Relaxed structures: amorphous Al0.9B0.1O0.91N0.39 on GaN

The learned potential PET-MAD made the insulator by melting and quenching. DFT then relaxed each cell, the stacks only partly.

A periodic stack with two interfaces, and hydrogen caps where the channel is cut (Al54B6Ga120H18N146O60), relaxed in r2SCAN:
404
Lattice="9.5674 5.5237 0 -9.5674 5.5237 0 0 0 46.6246" pbc="T T T"
Ga -1.611 2.748 0.002
Ga 1.563 2.739 0.027
Ga -9.545 5.522 0.004
Ga -0.034 5.531 0.026
Ga -4.727 8.312 0.039
Ga -4.779 2.797 0.068
Ga -6.36 5.521 0.108
Ga -1.598 8.306 0.162
N 3.207 1.874 0.599
N -1.604 4.585 0.617
N 1.573 4.601 0.597
N 7.956 4.637 0.643
N 3.195 7.332 0.57
N -0.018 1.839 0.662
N -3.194 1.857 0.671
N -7.966 4.617 0.692
N -4.766 4.623 0.703
N 4.769 4.622 0.66
N -3.171 7.36 0.695
N 0.012 7.375 0.66
Ga -3.187 1.843 2.604
Ga -0.007 1.84 2.603
Ga 3.193 1.848 2.589
Ga -4.775 4.607 2.619
Ga -1.601 4.6 2.579
Ga 1.595 4.607 2.577
Ga 4.782 4.611 2.594
Ga 7.969 4.616 2.6
Ga -3.19 7.357 2.621
Ga 0.009 7.368 2.604
Ga 3.187 7.358 2.56
Ga 1.591 10.124 2.611
N 0 0 3.237
N -4.784 2.762 3.237
N -1.595 2.762 3.237
N 1.595 2.762 3.237
N 4.784 2.762 3.237
N -6.378 5.524 3.237
N -3.189 5.524 3.237
N 0 5.524 3.237
N 3.189 5.524 3.237
N 6.378 5.524 3.237
N -1.595 8.286 3.237
N 1.595 8.286 3.237
Ga 0 0 5.194
Ga -4.784 2.762 5.194
Ga -1.595 2.762 5.194
Ga 1.595 2.762 5.194
Ga 4.784 2.762 5.194
Ga -6.378 5.524 5.194
Ga -3.189 5.524 5.194
Ga 0 5.524 5.194
Ga 3.189 5.524 5.194
Ga 6.378 5.524 5.194
Ga -1.595 8.286 5.194
Ga 1.595 8.286 5.194
N -3.189 1.841 5.835
N 0 1.841 5.835
N 3.189 1.841 5.835
N -7.973 4.603 5.835
N -4.784 4.603 5.835
N -1.595 4.603 5.835
N 1.595 4.603 5.835
N 4.784 4.603 5.835
N 7.973 4.603 5.835
N -3.189 7.365 5.835
N 0 7.365 5.835
N 3.189 7.365 5.835
Ga -3.189 1.841 7.792
Ga 0 1.841 7.792
Ga 3.189 1.841 7.792
Ga -7.973 4.603 7.792
Ga -4.784 4.603 7.792
Ga -1.595 4.603 7.792
Ga 1.595 4.603 7.792
Ga 4.784 4.603 7.792
Ga 7.973 4.603 7.792
Ga -3.189 7.365 7.792
Ga 0 7.365 7.792
Ga 3.189 7.365 7.792
N 0 0 8.432
N -4.784 2.762 8.432
N -1.595 2.762 8.432
N 1.595 2.762 8.432
N 4.784 2.762 8.432
N -6.378 5.524 8.432
N -3.189 5.524 8.432
N 0 5.524 8.432
N 3.189 5.524 8.432
N 6.378 5.524 8.432
N -1.595 8.286 8.432
N 1.595 8.286 8.432
Ga 0 0 10.389
Ga -4.784 2.762 10.389
Ga -1.595 2.762 10.389
Ga 1.595 2.762 10.389
Ga 4.784 2.762 10.389
Ga -6.378 5.524 10.389
Ga -3.189 5.524 10.389
Ga 0 5.524 10.389
Ga 3.189 5.524 10.389
Ga 6.378 5.524 10.389
Ga -1.595 8.286 10.389
Ga 1.595 8.286 10.389
N -3.189 1.841 11.029
N 0 1.841 11.029
N 3.189 1.841 11.029
N -7.973 4.603 11.029
N -4.784 4.603 11.029
N -1.595 4.603 11.029
N 1.595 4.603 11.029
N 4.784 4.603 11.029
N 7.973 4.603 11.029
N -3.189 7.365 11.029
N 0 7.365 11.029
N 3.189 7.365 11.029
H -3.189 1.841 12.049
H 0 1.841 12.049
H 3.189 1.841 12.049
H -7.973 4.603 12.049
H -1.595 4.603 12.049
H 4.784 4.603 12.049
H -3.189 7.365 12.049
H 0 7.365 12.049
H 3.189 7.365 12.049
H -3.189 1.841 16.009
H 0 1.841 16.009
H 3.189 1.841 16.009
H -7.973 4.603 16.009
H -1.595 4.603 16.009
H 4.784 4.603 16.009
H -3.189 7.365 16.009
H 0 7.365 16.009
H 3.189 7.365 16.009
N -3.189 1.841 17.029
N 0 1.841 17.029
N 3.189 1.841 17.029
N -7.973 4.603 17.029
N -4.784 4.603 17.029
N -1.595 4.603 17.029
N 1.595 4.603 17.029
N 4.784 4.603 17.029
N 7.973 4.603 17.029
N -3.189 7.365 17.029
N 0 7.365 17.029
N 3.189 7.365 17.029
Ga 0 0 17.669
Ga -4.784 2.762 17.669
Ga -1.595 2.762 17.669
Ga 1.595 2.762 17.669
Ga 4.784 2.762 17.669
Ga -6.378 5.524 17.669
Ga -3.189 5.524 17.669
Ga 0 5.524 17.669
Ga 3.189 5.524 17.669
Ga 6.378 5.524 17.669
Ga -1.595 8.286 17.669
Ga 1.595 8.286 17.669
N 0 0 19.626
N -4.784 2.762 19.626
N -1.595 2.762 19.626
N 1.595 2.762 19.626
N 4.784 2.762 19.626
N -6.378 5.524 19.626
N -3.189 5.524 19.626
N 0 5.524 19.626
N 3.189 5.524 19.626
N 6.378 5.524 19.626
N -1.595 8.286 19.626
N 1.595 8.286 19.626
Ga -3.189 1.841 20.266
Ga 0 1.841 20.266
Ga 3.189 1.841 20.266
Ga -7.973 4.603 20.266
Ga -4.784 4.603 20.266
Ga -1.595 4.603 20.266
Ga 1.595 4.603 20.266
Ga 4.784 4.603 20.266
Ga 7.973 4.603 20.266
Ga -3.189 7.365 20.266
Ga 0 7.365 20.266
Ga 3.189 7.365 20.266
N -3.189 1.841 22.223
N 0 1.841 22.223
N 3.189 1.841 22.223
N -7.973 4.603 22.223
N -4.784 4.603 22.223
N -1.595 4.603 22.223
N 1.595 4.603 22.223
N 4.784 4.603 22.223
N 7.973 4.603 22.223
N -3.189 7.365 22.223
N 0 7.365 22.223
N 3.189 7.365 22.223
Ga 0 0 22.863
Ga -4.784 2.762 22.863
Ga -1.595 2.762 22.863
Ga 1.595 2.762 22.863
Ga 4.784 2.762 22.863
Ga -6.378 5.524 22.863
Ga -3.189 5.524 22.863
Ga 0 5.524 22.863
Ga 3.189 5.524 22.863
Ga 6.378 5.524 22.863
Ga -1.595 8.286 22.863
Ga 1.595 8.286 22.863
N 0 0 24.82
N -4.784 2.762 24.82
N -1.595 2.762 24.82
N 1.595 2.762 24.82
N 4.784 2.762 24.82
N -6.378 5.524 24.82
N -3.189 5.524 24.82
N 0 5.524 24.82
N 3.189 5.524 24.82
N 6.378 5.524 24.82
N -1.595 8.286 24.82
N 1.595 8.286 24.82
Ga 3.182 1.841 25.447
Ga 7.971 4.607 25.434
Ga -3.18 1.852 25.46
Ga -0.001 1.854 25.454
Ga -4.778 4.609 25.456
Ga -1.59 4.602 25.477
Ga 1.589 4.604 25.484
Ga 4.779 4.61 25.455
Ga -3.185 7.356 25.452
Ga 0.001 7.358 25.472
Ga 3.184 7.351 25.513
Ga 1.594 10.112 25.487
N -3.163 1.871 27.401
N 0.013 1.867 27.383
N -4.773 4.623 27.392
N -1.587 4.592 27.419
N 1.568 4.587 27.422
N 4.811 4.592 27.399
N 7.971 4.627 27.369
N -3.175 7.342 27.401
N -0.035 7.343 27.409
N -6.379 7.36 27.389
N 3.198 7.307 27.478
N 1.587 10.091 27.459
Ga -4.771 8.272 27.95
Ga 0.005 0.034 27.974
Ga -4.792 2.771 27.979
Ga -6.385 5.517 28.013
Ga 6.37 5.556 27.977
Ga -1.591 8.314 27.961
Ga 1.6 2.745 28.053
Ga -1.55 2.775 28.131
Ga -3.155 5.5 28.092
Ga -0.019 5.512 28.085
Ga 3.217 5.419 28.184
Ga 1.573 8.229 28.201
O -0.348 0.257 29.771
O -4.432 2.998 29.811
O -6.16 5.364 29.848
O -4.77 8.112 29.825
O -1.985 8.649 29.807
O 1.719 2.268 29.917
O 6.492 5.798 29.865
N 1.396 7.741 29.946
N 3.006 4.862 29.972
O -0.035 5.303 30.02
N -3.052 5.592 30.048
N -1.484 2.81 30.072
Al -3.112 1.965 30.507
Al 7.875 4.819 30.456
Al 1.666 5.931 30.489
Al -3.214 7.484 30.458
Al 3.224 3.17 30.585
Al -4.644 4.612 30.573
Al 0.117 1.842 30.807
Al -1.492 4.57 30.8
Al -6.788 5.943 31.436
Al 0.763 7.916 31.584
O -8.506 5.818 31.852
O 3.425 2.055 32.018
O -3.408 2.207 32.135
O 1.675 6.507 32.142
O 0.238 2.866 32.218
N -5.317 5.093 32.219
N -1.205 10.327 32.184
N -3.116 7.554 32.31
B 0.199 10.337 32.319
O -0.727 7.268 32.446
B -1.977 6.687 32.553
O -2.005 5.256 32.715
Al -4.693 6.788 32.843
O 0.859 9.187 32.841
Al -2.433 9.599 33.421
Al 5.446 7.029 33.507
N 5.798 5.185 33.724
Al 0.819 3.218 33.811
Al 2.079 6.114 33.786
O 2.068 4.399 33.877
Al -5.301 4.501 33.954
O 3.726 6.663 34.072
Al -0.12 8.094 34.055
Al -2.467 4.284 34.438
O -4.351 6.092 34.446
N -4.064 3.235 34.536
O -0.886 3.475 34.69
O -6.812 4.607 34.751
N -1.609 8.714 34.765
Al 4.497 5.223 34.944
N 0.95 6.98 34.89
N 1.351 2.121 35.371
Al -7.544 5.85 35.671
O -2.564 5.195 36.049
Al -0.303 2.58 36.102
Al 4.625 8.123 36.08
O 3.683 4.191 36.202
Al -4.117 6.296 36.255
N 5.097 6.396 36.306
O -5.917 6.636 36.33
B 1.098 6.999 36.303
Al 2.832 2.666 36.407
O -9.004 5.242 36.477
Al -1.643 8.334 36.504
O -1.341 1.255 36.715
B 8.864 5.505 36.798
O 2.393 6.937 36.852
N -0.246 7 37.092
O -3.191 7.596 37.15
Al -1.231 5.387 37.254
Al 6.425 5.736 37.337
O -5.079 3.663 37.42
O -0.118 3.862 37.369
Al 3.626 5.69 37.403
N -1.65 10.082 37.42
O 2.339 2.332 38.205
O 2.368 4.967 38.452
Al 1.213 3.645 38.554
O 5.149 5.458 38.557
O -4.731 6.094 38.695
O 0.692 8.873 38.801
Al -5.102 4.352 38.991
N -1.794 5.766 38.981
Al -0.345 7.178 38.992
Al -3.208 7.339 39.025
Al -0.796 9.741 39.067
Al -5.938 7.256 39.399
N -1.721 8.293 39.793
O -1.172 2.871 39.941
N 4.887 2.964 39.927
O 9.26 5.642 40.01
O -3.759 3.831 40.073
Al -2.1 4.398 40.115
Al 2.119 5.464 40.136
O 1.02 6.789 40.138
Al 1.612 8.517 40.24
O 1.169 3.931 40.297
Al 4.987 4.952 40.255
N -6.331 3.858 40.483
Al -1.425 1.33 40.672
O 6.717 5.806 40.657
O 3.606 5.902 40.78
O -6.303 6.373 40.882
Al -4.742 3.282 41.447
Al -0.012 3.339 41.461
B -6.43 5.123 41.523
O 0.433 8.989 41.469
Al -1.337 8.302 41.606
Al 0.222 10.766 41.727
O -1.427 4.512 41.803
B 6.758 4.992 41.828
Al -4.681 8.301 41.756
N -0.278 1.629 42.185
N 5.481 4.536 42.174
O -3.706 2.303 42.427
O -3.156 7.546 42.364
N -1.552 10.101 42.401
O -5.226 4.705 42.464
O -7.646 5.186 42.456
O -0.642 7.029 42.708
O 0.821 4.311 42.838
O 3.558 3.078 42.907
Al -0.621 5.322 43.12
Al 2.223 3.754 43.735
Al 4.854 4.483 43.894
Al -0.115 1.755 44.012
Al -3.276 1.948 44.048
Al -7.875 4.642 44.143
Al -3.127 7.374 44.097
Al -4.768 4.714 44.166
Al 7.927 4.726 44.21
Al 0.006 7.561 44.248
O -1.625 2.497 44.724
O 3.246 4.924 44.714
N -9.548 5.524 44.697
N 6.309 5.643 44.675
N -3.332 5.7 44.703
N 1.448 8.457 44.701
O 1.299 2.634 44.787
O -0.186 5.852 44.819
O -1.595 8.406 44.805
O -4.461 3.038 44.87
O -6.348 5.223 44.898
O -4.25 8.527 44.874
Ga 3.18 5.476 46.546
Ga -3.185 5.532 46.557
Ga 6.333 5.564 46.599
Ga 1.618 8.315 46.55

A periodic stack with two interfaces, and hydrogen caps where the channel is cut (Al54B6Ga120H18N146O60), relaxed in r2SCAN:
404
Lattice="9.5674 5.5237 0 -9.5674 5.5237 0 0 0 45.9457" pbc="T T T"
Ga -9.553 5.515 -0.001
Ga -4.785 2.799 0.078
Ga 1.688 2.795 0.064
Ga -6.357 5.541 0.078
Ga -4.671 8.308 0.057
Ga 1.519 8.37 0.126
Ga 3.216 5.497 0.165
N -1.534 4.61 0.547
N -1.631 10.09 0.489
N -3.136 1.891 0.565
N 0.053 1.856 0.64
N -3.13 7.329 0.623
N 3.168 7.382 0.649
N -4.774 4.614 0.687
N 1.592 4.621 0.685
N 4.834 4.612 0.693
N -7.94 4.662 0.728
N -6.296 7.387 0.669
N -0.046 7.38 0.705
Ga -1.584 4.601 2.536
Ga -1.605 10.106 2.517
Ga -3.171 1.847 2.558
Ga 0.002 1.844 2.579
Ga -7.969 4.615 2.638
Ga -4.78 4.611 2.615
Ga 1.581 4.606 2.619
Ga 4.799 4.6 2.623
Ga -6.366 7.368 2.612
Ga -3.169 7.358 2.565
Ga -0.023 7.364 2.607
Ga 3.183 7.373 2.61
N 0 0 3.237
N -4.784 2.762 3.237
N -1.595 2.762 3.237
N 1.595 2.762 3.237
N 4.784 2.762 3.237
N -6.378 5.524 3.237
N -3.189 5.524 3.237
N 0 5.524 3.237
N 3.189 5.524 3.237
N 6.378 5.524 3.237
N -1.595 8.286 3.237
N 1.595 8.286 3.237
Ga 0 0 5.194
Ga -4.784 2.762 5.194
Ga -1.595 2.762 5.194
Ga 1.595 2.762 5.194
Ga 4.784 2.762 5.194
Ga -6.378 5.524 5.194
Ga -3.189 5.524 5.194
Ga 0 5.524 5.194
Ga 3.189 5.524 5.194
Ga 6.378 5.524 5.194
Ga -1.595 8.286 5.194
Ga 1.595 8.286 5.194
N -3.189 1.841 5.835
N 0 1.841 5.835
N 3.189 1.841 5.835
N -7.973 4.603 5.835
N -4.784 4.603 5.835
N -1.595 4.603 5.835
N 1.595 4.603 5.835
N 4.784 4.603 5.835
N 7.973 4.603 5.835
N -3.189 7.365 5.835
N 0 7.365 5.835
N 3.189 7.365 5.835
Ga -3.189 1.841 7.792
Ga 0 1.841 7.792
Ga 3.189 1.841 7.792
Ga -7.973 4.603 7.792
Ga -4.784 4.603 7.792
Ga -1.595 4.603 7.792
Ga 1.595 4.603 7.792
Ga 4.784 4.603 7.792
Ga 7.973 4.603 7.792
Ga -3.189 7.365 7.792
Ga 0 7.365 7.792
Ga 3.189 7.365 7.792
N 0 0 8.432
N -4.784 2.762 8.432
N -1.595 2.762 8.432
N 1.595 2.762 8.432
N 4.784 2.762 8.432
N -6.378 5.524 8.432
N -3.189 5.524 8.432
N 0 5.524 8.432
N 3.189 5.524 8.432
N 6.378 5.524 8.432
N -1.595 8.286 8.432
N 1.595 8.286 8.432
Ga 0 0 10.389
Ga -4.784 2.762 10.389
Ga -1.595 2.762 10.389
Ga 1.595 2.762 10.389
Ga 4.784 2.762 10.389
Ga -6.378 5.524 10.389
Ga -3.189 5.524 10.389
Ga 0 5.524 10.389
Ga 3.189 5.524 10.389
Ga 6.378 5.524 10.389
Ga -1.595 8.286 10.389
Ga 1.595 8.286 10.389
N -3.189 1.841 11.029
N 0 1.841 11.029
N 3.189 1.841 11.029
N -7.973 4.603 11.029
N -4.784 4.603 11.029
N -1.595 4.603 11.029
N 1.595 4.603 11.029
N 4.784 4.603 11.029
N 7.973 4.603 11.029
N -3.189 7.365 11.029
N 0 7.365 11.029
N 3.189 7.365 11.029
H -3.189 1.841 12.049
H 0 1.841 12.049
H 3.189 1.841 12.049
H -7.973 4.603 12.049
H -1.595 4.603 12.049
H 4.784 4.603 12.049
H -3.189 7.365 12.049
H 0 7.365 12.049
H 3.189 7.365 12.049
H -3.189 1.841 16.009
H 0 1.841 16.009
H 3.189 1.841 16.009
H -7.973 4.603 16.009
H -1.595 4.603 16.009
H 4.784 4.603 16.009
H -3.189 7.365 16.009
H 0 7.365 16.009
H 3.189 7.365 16.009
N -3.189 1.841 17.029
N 0 1.841 17.029
N 3.189 1.841 17.029
N -7.973 4.603 17.029
N -4.784 4.603 17.029
N -1.595 4.603 17.029
N 1.595 4.603 17.029
N 4.784 4.603 17.029
N 7.973 4.603 17.029
N -3.189 7.365 17.029
N 0 7.365 17.029
N 3.189 7.365 17.029
Ga 0 0 17.669
Ga -4.784 2.762 17.669
Ga -1.595 2.762 17.669
Ga 1.595 2.762 17.669
Ga 4.784 2.762 17.669
Ga -6.378 5.524 17.669
Ga -3.189 5.524 17.669
Ga 0 5.524 17.669
Ga 3.189 5.524 17.669
Ga 6.378 5.524 17.669
Ga -1.595 8.286 17.669
Ga 1.595 8.286 17.669
N 0 0 19.626
N -4.784 2.762 19.626
N -1.595 2.762 19.626
N 1.595 2.762 19.626
N 4.784 2.762 19.626
N -6.378 5.524 19.626
N -3.189 5.524 19.626
N 0 5.524 19.626
N 3.189 5.524 19.626
N 6.378 5.524 19.626
N -1.595 8.286 19.626
N 1.595 8.286 19.626
Ga -3.189 1.841 20.266
Ga 0 1.841 20.266
Ga 3.189 1.841 20.266
Ga -7.973 4.603 20.266
Ga -4.784 4.603 20.266
Ga -1.595 4.603 20.266
Ga 1.595 4.603 20.266
Ga 4.784 4.603 20.266
Ga 7.973 4.603 20.266
Ga -3.189 7.365 20.266
Ga 0 7.365 20.266
Ga 3.189 7.365 20.266
N -3.189 1.841 22.223
N 0 1.841 22.223
N 3.189 1.841 22.223
N -7.973 4.603 22.223
N -4.784 4.603 22.223
N -1.595 4.603 22.223
N 1.595 4.603 22.223
N 4.784 4.603 22.223
N 7.973 4.603 22.223
N -3.189 7.365 22.223
N 0 7.365 22.223
N 3.189 7.365 22.223
Ga 0 0 22.863
Ga -4.784 2.762 22.863
Ga -1.595 2.762 22.863
Ga 1.595 2.762 22.863
Ga 4.784 2.762 22.863
Ga -6.378 5.524 22.863
Ga -3.189 5.524 22.863
Ga 0 5.524 22.863
Ga 3.189 5.524 22.863
Ga 6.378 5.524 22.863
Ga -1.595 8.286 22.863
Ga 1.595 8.286 22.863
N 0 0 24.82
N -4.784 2.762 24.82
N -1.595 2.762 24.82
N 1.595 2.762 24.82
N 4.784 2.762 24.82
N -6.378 5.524 24.82
N -3.189 5.524 24.82
N 0 5.524 24.82
N 3.189 5.524 24.82
N 6.378 5.524 24.82
N -1.595 8.286 24.82
N 1.595 8.286 24.82
Ga 7.968 4.606 25.415
Ga 0.003 7.368 25.434
Ga 3.187 7.369 25.445
Ga -3.194 1.845 25.468
Ga -0.002 1.857 25.463
Ga 3.184 1.85 25.507
Ga -4.789 4.603 25.475
Ga -1.596 4.592 25.472
Ga 1.594 4.608 25.464
Ga 4.784 4.583 25.474
Ga -3.207 7.363 25.484
Ga 1.601 10.121 25.48
N 7.946 4.613 27.338
N -0.022 7.392 27.348
N -0.024 1.87 27.404
N -1.609 4.549 27.431
N 4.782 4.534 27.428
N -4.809 4.608 27.429
N 1.59 4.655 27.408
N 6.335 7.348 27.427
N 3.167 7.371 27.368
N 3.134 1.86 27.467
N -3.229 7.338 27.461
N 1.59 10.11 27.471
Ga 9.539 5.535 27.943
Ga -1.622 8.295 27.934
Ga -3.188 5.488 28.029
Ga 3.213 5.539 27.971
Ga 6.362 5.494 27.973
Ga -0.027 5.565 28.035
Ga -1.64 2.706 28.099
Ga 1.54 2.843 28.116
Ga -6.395 5.545 28.087
Ga 1.577 8.241 28.058
Ga 4.724 8.273 28.097
Ga -4.825 8.21 28.263
O 9.237 5.689 29.749
O 3.615 5.721 29.803
O -1.448 8.522 29.753
O -3.213 5.248 29.933
O 6.349 5.416 29.925
N -0.196 5.77 29.872
O 1.591 7.88 29.902
O -1.784 2.352 30.026
N 1.307 2.931 30.014
O -6.15 5.67 29.968
N 4.665 8.277 29.993
N 4.525 2.793 30.164
Al 4.777 4.594 30.503
Al -4.793 4.562 30.568
Al -0.088 1.734 30.676
Al 6.165 7.267 30.686
Al -0.11 7.592 30.675
Al -1.364 10.075 30.661
Al 2.723 1.755 30.809
Al -1.689 5.332 30.833
Al 3.048 7.194 30.767
Al 0.827 4.563 30.898
O -0.076 9.131 31.641
O 1.945 5.663 31.694
O -0.824 4.113 31.84
N 1.128 1.121 31.894
O -1.323 6.743 31.9
O 7.961 5.606 32.069
Al -4.459 8.065 32.101
O 4.991 4.317 32.232
O 5.531 6.905 32.226
O -4.511 4.505 32.253
O -6.025 7.392 32.438
O 3.034 7.701 32.48
Al 0.682 10.467 32.461
Al -5.707 3.661 33.149
B -1.986 6.85 33.155
N -7.304 4.672 33.321
N -3.223 7.488 33.276
Al 5.269 5.63 33.391
Al 2.246 6.173 33.38
Al -7.255 6.569 33.369
B 7.934 5.51 33.46
Al -0.959 4.37 33.614
O 0.842 4.758 33.866
O 9.217 5.337 34.004
O 6.832 5.527 34.209
N -1.556 6.009 34.328
O 1.219 7.286 34.427
N 3.755 5.722 34.564
Al 1.925 8.914 34.632
N -1.019 3.051 34.846
N 1.754 1.802 35.023
Al -3.339 6.716 34.98
N 3.809 8.809 35.002
Al 0.767 3.374 35.103
O -5.128 6.254 35.226
Al 0.174 6.159 35.367
Al 0.475 0.366 35.557
Al 4.28 7.202 35.661
Al -6.258 7.415 36.049
Al -1.927 2.128 36.098
N 1.464 9.926 36.056
Al -6.029 4.749 36.184
O 1.259 4.74 36.22
Al 3.024 5.005 36.244
O 5.878 7.094 36.398
O -2.882 7.387 36.464
O -0.794 0.86 36.687
O 3.672 3.432 36.897
O 0.146 7.082 36.956
O 3.287 6.601 37.068
Al 0.553 8.867 37.229
O -6.518 6.273 37.335
O -1.05 9.537 37.526
O -2.213 2.951 37.673
O -5.041 4.57 37.664
Al -2.231 8.197 37.791
B -5.398 5.814 38.133
Al 5.976 7.471 38.175
Al 8.585 5.6 38.51
Al 0.034 6.279 38.645
Al 2.835 7.425 38.649
O 1.697 8.822 38.565
O -3.557 8.983 38.601
Al 4.208 2.936 38.727
O -0.079 1.658 39.046
Al -1.101 3.169 38.983
O -0.468 4.705 38.98
N -4.901 6.665 39.136
O -1.283 7.44 39.16
O 4.535 7.783 39.15
N 6.836 6.201 39.316
N 1.729 6.207 39.45
O 2.377 2.952 39.461
O 4.175 4.564 39.724
Al 5.928 4.622 39.887
Al 2.436 4.61 40.047
Al 1.353 1.701 40.12
N -0.366 10.081 40.08
O -7.221 5.71 40.322
Al 1.493 9.643 40.27
B -2.39 1.541 40.493
N -2.311 3.018 40.456
Al -5.458 6.012 40.726
Al -1.262 8.45 40.664
O 2.646 8.318 40.77
Al 4.435 8.259 40.879
Al 1.621 6.819 41.25
Al -2.779 4.78 41.265
N -4.64 4.438 41.545
N 6.576 3.875 41.559
Al 9.245 5.629 41.634
O -0.103 7.323 41.6
N 0.491 1.858 41.746
O 1.951 4.959 41.713
O -2.628 6.578 41.673
N 7.608 6.553 41.789
O 4.817 6.739 41.854
O -5.28 7.256 41.983
Al -1.19 2.787 42.144
O -1.289 4.589 42.242
O 0.921 9.886 42.176
Al 6.278 5.549 42.444
Al -3.481 7.876 42.659
Al -1.117 6.323 42.837
O 2.312 7.187 42.92
Al -4.838 4.543 43.441
Al 1.834 4.675 43.447
Al 4.076 6.775 43.484
Al -6.056 7.423 43.546
Al 0.6 1.746 43.573
B 0.809 9.82 43.556
B 1.195 7.277 43.75
O -1.936 7.655 43.872
O -0.945 2.595 44.003
N 0.491 5.972 44.019
N 1.981 2.862 44.071
O -3.361 5.141 44.114
N -9.229 5.543 44.109
O -6.097 5.695 44.122
O 5.795 5.87 44.085
O -4.595 8.229 44.136
O 4.443 8.415 44.153
O 3.27 5.373 44.261
N 0.9 8.569 44.289
Ga -1.571 8.199 45.698
Ga -1.494 2.779 45.807
Ga -3.174 5.499 45.888
Ga 0.051 5.606 45.899
Ga 6.347 5.568 45.858
